Relaxed structures from a DFT study of WOCl4 adsorbed on Ir(111), with a quarter layer of O in fcc hollows (2×2)

They can include metastable forms and reference structures, such as a clean host or a free molecule. Learned potentials proposed many of the starting structures, and made any amorphous part.

A slab (Cl4Ir64O5W), relaxed in r2SCAN+rVV10 with the first 32 atoms held:
74
Lattice="10.8437 0 0 -5.4218 9.3909 0 0 0 29" pbc="T T F"
Ir 0 1.565 5
Ir 2.711 1.565 5
Ir 5.422 1.565 5
Ir 8.133 1.565 5
Ir -1.355 3.913 5
Ir 1.355 3.913 5
Ir 4.066 3.913 5
Ir 6.777 3.913 5
Ir -2.711 6.261 5
Ir 0 6.261 5
Ir 2.711 6.261 5
Ir 5.422 6.261 5
Ir -4.066 8.608 5
Ir -1.355 8.608 5
Ir 1.355 8.608 5
Ir 4.066 8.608 5
Ir 1.355 0.783 7.213
Ir 4.066 0.783 7.213
Ir 6.777 0.783 7.213
Ir 9.488 0.783 7.213
Ir 0 3.13 7.213
Ir 2.711 3.13 7.213
Ir 5.422 3.13 7.213
Ir 8.133 3.13 7.213
Ir -1.355 5.478 7.213
Ir 1.355 5.478 7.213
Ir 4.066 5.478 7.213
Ir 6.777 5.478 7.213
Ir -2.711 7.826 7.213
Ir 0 7.826 7.213
Ir 2.711 7.826 7.213
Ir 5.422 7.826 7.213
Ir 1.368 2.35 9.399
Ir 4.076 2.343 9.377
Ir 6.781 2.342 9.42
Ir 9.485 2.346 9.393
Ir -2.704 4.691 9.376
Ir 0 4.692 9.381
Ir 2.721 4.699 9.368
Ir 5.425 4.692 9.372
Ir -4.065 7.046 9.38
Ir -1.349 7.042 9.396
Ir 4.064 7.048 9.421
Ir 1.361 7.055 9.402
Ir -2.707 9.384 9.378
Ir 0.016 9.385 9.399
Ir 5.416 9.381 9.397
Ir 8.13 0.002 9.456
Ir 0.045 1.584 11.536
Ir 2.673 1.597 11.633
Ir 5.436 1.609 11.613
Ir 8.139 1.601 11.593
Ir -1.339 3.897 11.552
Ir 1.374 3.866 11.63
Ir 4.067 3.909 11.558
Ir 6.753 3.894 11.601
Ir 2.751 6.23 11.603
Ir -2.667 6.285 11.634
Ir -0.065 6.281 11.629
Ir 5.397 6.26 11.615
Ir -1.375 8.541 11.626
Ir -4.082 8.626 11.553
Ir 1.362 8.603 11.638
Ir 4.083 8.587 11.6
O 4.059 0.763 12.852
O 1.336 5.478 12.859
O 6.795 5.486 12.872
O 4.082 8.55 13.579
Cl 8.457 2.028 13.891
Cl 1.22 8.554 14.019
W 3.445 8.834 15.232
O 3.498 7.291 15.903
Cl -0.107 0.42 16.055
Cl 7.457 0.511 16.707

A slab (Cl4Ir64O5W), relaxed in rev-vdW-DF2 with the first 32 atoms held:
74
Lattice="10.9141 0 0 -5.4571 9.4519 0 0 0 29.1885" pbc="T T F"
Ir 0 1.575 5.033
Ir 2.729 1.575 5.033
Ir 5.457 1.575 5.033
Ir 8.186 1.575 5.033
Ir -1.364 3.938 5.033
Ir 1.364 3.938 5.033
Ir 4.092 3.938 5.033
Ir 6.821 3.938 5.033
Ir -2.729 6.302 5.033
Ir 0 6.302 5.033
Ir 2.729 6.302 5.033
Ir 5.457 6.302 5.033
Ir -4.092 8.664 5.033
Ir -1.364 8.664 5.033
Ir 1.364 8.664 5.033
Ir 4.092 8.664 5.033
Ir 1.364 0.788 7.26
Ir 4.092 0.788 7.26
Ir 6.821 0.788 7.26
Ir 9.55 0.788 7.26
Ir 0 3.15 7.26
Ir 2.729 3.15 7.26
Ir 5.457 3.15 7.26
Ir 8.186 3.15 7.26
Ir -1.364 5.514 7.26
Ir 1.364 5.514 7.26
Ir 4.092 5.514 7.26
Ir 6.821 5.514 7.26
Ir -2.729 7.877 7.26
Ir 0 7.877 7.26
Ir 2.729 7.877 7.26
Ir 5.457 7.877 7.26
Ir 4.103 2.36 9.437
Ir -2.724 4.721 9.439
Ir 0.002 4.725 9.436
Ir 2.735 4.73 9.433
Ir 5.46 4.725 9.435
Ir -4.093 7.091 9.441
Ir -2.725 9.448 9.438
Ir 1.376 2.368 9.458
Ir 6.823 2.357 9.486
Ir 9.536 2.355 9.463
Ir -1.36 7.087 9.46
Ir 1.369 7.101 9.464
Ir 4.09 7.091 9.487
Ir 0.015 9.445 9.461
Ir 2.721 9.445 9.519
Ir 5.45 9.444 9.453
Ir 0.042 1.603 11.61
Ir -1.353 3.918 11.623
Ir 4.094 3.938 11.634
Ir -4.104 8.684 11.623
Ir 2.69 1.609 11.702
Ir 5.458 1.624 11.682
Ir 8.198 1.595 11.678
Ir 1.379 3.897 11.702
Ir 6.81 3.915 11.684
Ir -2.687 6.322 11.706
Ir -0.066 6.312 11.698
Ir 2.769 6.28 11.681
Ir 5.433 6.295 11.687
Ir -1.393 8.602 11.693
Ir 4.129 8.648 11.69
Ir 1.359 8.661 11.704
O 4.076 0.772 12.939
O 1.342 5.514 12.945
O 6.843 5.52 12.961
O 8.288 1.63 13.662
Cl 1.15 8.58 14.041
Cl 4.465 8.687 14.083
W 8.393 0.918 15.324
O 9.688 1.797 15.99
Cl 6.567 1.957 16.18
Cl 2.863 8.599 16.811

A slab (Cl4Ir64O5W), relaxed in vdW-DF2 with the first 32 atoms held:
74
Lattice="11.2731 0 0 -5.6365 9.7628 0 0 0 30.1484" pbc="T T F"
Ir 0 1.627 5.198
Ir 2.818 1.627 5.198
Ir 5.637 1.627 5.198
Ir 8.455 1.627 5.198
Ir -1.409 4.068 5.198
Ir 1.409 4.068 5.198
Ir 4.227 4.068 5.198
Ir 7.045 4.068 5.198
Ir -2.818 6.509 5.198
Ir 0 6.509 5.198
Ir 2.818 6.509 5.198
Ir 5.637 6.509 5.198
Ir -4.227 8.949 5.198
Ir -1.409 8.949 5.198
Ir 1.409 8.949 5.198
Ir 4.227 8.949 5.198
Ir 1.409 0.814 7.499
Ir 4.227 0.814 7.499
Ir 7.045 0.814 7.499
Ir 9.864 0.814 7.499
Ir 0 3.254 7.499
Ir 2.818 3.254 7.499
Ir 5.637 3.254 7.499
Ir 8.455 3.254 7.499
Ir -1.409 5.695 7.499
Ir 1.409 5.695 7.499
Ir 4.227 5.695 7.499
Ir 7.045 5.695 7.499
Ir -2.818 8.136 7.499
Ir 0 8.136 7.499
Ir 2.818 8.136 7.499
Ir 5.637 8.136 7.499
Ir 4.242 2.437 9.741
Ir -2.814 4.875 9.736
Ir 0.002 4.884 9.736
Ir 2.827 4.889 9.736
Ir 5.637 4.882 9.734
Ir 7.043 7.324 9.739
Ir -2.812 9.759 9.738
Ir 5.628 9.754 9.749
Ir 7.046 2.435 9.789
Ir 9.843 2.432 9.761
Ir 1.424 2.453 9.76
Ir -1.409 7.322 9.765
Ir 1.411 7.335 9.775
Ir 4.22 7.328 9.795
Ir 0.016 9.755 9.769
Ir 2.802 9.754 9.835
Ir 0.042 1.658 11.978
Ir -1.395 4.043 11.994
Ir 4.225 4.065 12.008
Ir -4.241 8.975 11.988
Ir 2.713 1.693 12.109
Ir 5.694 1.719 12.085
Ir 8.468 1.655 12.063
Ir 1.416 3.972 12.106
Ir 7.034 4.005 12.086
Ir -2.76 6.538 12.114
Ir -0.129 6.539 12.101
Ir 2.915 6.511 12.087
Ir 5.571 6.52 12.09
Ir -1.452 8.822 12.099
Ir 1.401 8.943 12.094
Ir 4.273 8.927 12.078
O 4.211 0.797 13.218
O 1.379 5.704 13.246
O 7.057 5.699 13.307
O 8.588 1.684 14.114
Cl 1.163 8.875 14.499
Cl 4.627 9.013 14.585
W 8.737 1.044 15.819
O 10.052 1.956 16.448
Cl 6.885 2.137 16.667
Cl 2.983 9.045 17.373

A slab (Cl4Ir64O5W), relaxed in rev-vdW-DF2 with the first 32 atoms held:
74
Lattice="10.9141 0 0 -5.4571 9.4519 0 0 0 29.1885" pbc="T T F"
Ir 0 1.575 5.033
Ir 2.729 1.575 5.033
Ir 5.457 1.575 5.033
Ir 8.186 1.575 5.033
Ir -1.364 3.938 5.033
Ir 1.364 3.938 5.033
Ir 4.092 3.938 5.033
Ir 6.821 3.938 5.033
Ir -2.729 6.302 5.033
Ir 0 6.302 5.033
Ir 2.729 6.302 5.033
Ir 5.457 6.302 5.033
Ir -4.092 8.664 5.033
Ir -1.364 8.664 5.033
Ir 1.364 8.664 5.033
Ir 4.092 8.664 5.033
Ir 1.364 0.788 7.26
Ir 4.092 0.788 7.26
Ir 6.821 0.788 7.26
Ir 9.55 0.788 7.26
Ir 0 3.15 7.26
Ir 2.729 3.15 7.26
Ir 5.457 3.15 7.26
Ir 8.186 3.15 7.26
Ir -1.364 5.514 7.26
Ir 1.364 5.514 7.26
Ir 4.092 5.514 7.26
Ir 6.821 5.514 7.26
Ir -2.729 7.877 7.26
Ir 0 7.877 7.26
Ir 2.729 7.877 7.26
Ir 5.457 7.877 7.26
Ir 0.004 0.001 9.427
Ir 2.728 0.002 9.43
Ir -2.718 4.718 9.447
Ir -1.376 7.09 9.446
Ir 6.82 7.087 9.431
Ir 2.732 9.448 9.434
Ir 0.005 9.45 9.43
Ir -1.359 2.373 9.461
Ir 1.366 2.365 9.48
Ir 4.094 2.376 9.463
Ir 6.827 2.361 9.456
Ir 0.01 4.719 9.489
Ir 2.744 4.717 9.511
Ir 5.447 4.718 9.463
Ir 1.372 7.081 9.451
Ir 4.094 7.083 9.483
Ir -0.021 6.333 11.63
Ir 1.361 8.643 11.618
Ir -4.088 8.658 11.632
Ir 0.034 1.546 11.679
Ir 2.694 1.547 11.678
Ir 5.522 1.569 11.688
Ir 8.138 1.584 11.699
Ir -1.355 3.948 11.707
Ir 1.364 3.907 11.674
Ir 4.112 3.933 11.704
Ir 6.841 3.872 11.681
Ir 2.729 6.338 11.692
Ir 5.444 6.348 11.688
Ir -2.7 6.35 11.676
Ir -1.373 8.621 11.676
Ir 4.111 8.636 11.686
O 4.115 0.775 12.937
O 6.838 5.5 12.924
O 9.534 0.789 12.96
O 1.388 3.834 13.685
Cl 4.369 3.777 13.994
Cl -1.48 3.986 14.178
Cl 2.509 6.546 14.195
W 0.591 5.153 14.631
Cl -0.679 7.111 14.767
O 0.844 4.74 16.258

A slab (Cl4Ir64O5W), relaxed in vdW-DF2 with the first 32 atoms held:
74
Lattice="11.2731 0 0 -5.6365 9.7628 0 0 0 30.1484" pbc="T T F"
Ir 0 1.627 5.198
Ir 2.818 1.627 5.198
Ir 5.637 1.627 5.198
Ir 8.455 1.627 5.198
Ir -1.409 4.068 5.198
Ir 1.409 4.068 5.198
Ir 4.227 4.068 5.198
Ir 7.045 4.068 5.198
Ir -2.818 6.509 5.198
Ir 0 6.509 5.198
Ir 2.818 6.509 5.198
Ir 5.637 6.509 5.198
Ir -4.227 8.949 5.198
Ir -1.409 8.949 5.198
Ir 1.409 8.949 5.198
Ir 4.227 8.949 5.198
Ir 1.409 0.814 7.499
Ir 4.227 0.814 7.499
Ir 7.045 0.814 7.499
Ir 9.864 0.814 7.499
Ir 0 3.254 7.499
Ir 2.818 3.254 7.499
Ir 5.637 3.254 7.499
Ir 8.455 3.254 7.499
Ir -1.409 5.695 7.499
Ir 1.409 5.695 7.499
Ir 4.227 5.695 7.499
Ir 7.045 5.695 7.499
Ir -2.818 8.136 7.499
Ir 0 8.136 7.499
Ir 2.818 8.136 7.499
Ir 5.637 8.136 7.499
Ir 0.012 0.007 9.733
Ir 2.815 0.012 9.739
Ir 5.639 0.002 9.729
Ir 8.458 0 9.732
Ir -4.227 7.32 9.742
Ir -1.43 7.33 9.745
Ir 1.413 7.312 9.729
Ir -1.406 2.45 9.765
Ir 7.046 2.438 9.759
Ir 1.405 2.457 9.803
Ir 4.224 2.455 9.777
Ir -2.811 4.872 9.758
Ir -0.003 4.868 9.792
Ir 2.835 4.856 9.799
Ir 5.63 4.871 9.775
Ir 4.241 7.329 9.761
Ir -0.007 6.558 11.984
Ir 2.821 6.556 11.996
Ir -4.219 8.934 12.008
Ir 1.413 8.893 12
Ir 0.071 1.611 12.082
Ir 2.718 1.63 12.098
Ir 5.737 1.622 12.095
Ir 8.37 1.633 12.099
Ir 7.057 3.906 12.08
Ir -1.405 4.078 12.083
Ir 1.398 4.063 12.084
Ir 4.231 4.078 12.091
Ir -2.701 6.598 12.083
Ir 5.52 6.607 12.092
Ir -1.395 8.857 12.099
Ir 4.224 8.873 12.109
O 7.053 5.678 13.135
O 4.241 0.809 13.262
O 9.84 0.814 13.301
O 1.337 4.161 14.174
Cl 4.452 4.002 14.449
Cl -1.569 4.009 14.618
W 0.562 5.205 15.452
Cl 2.338 6.72 15.562
Cl -0.955 6.999 15.703
O 0.673 4.347 16.935
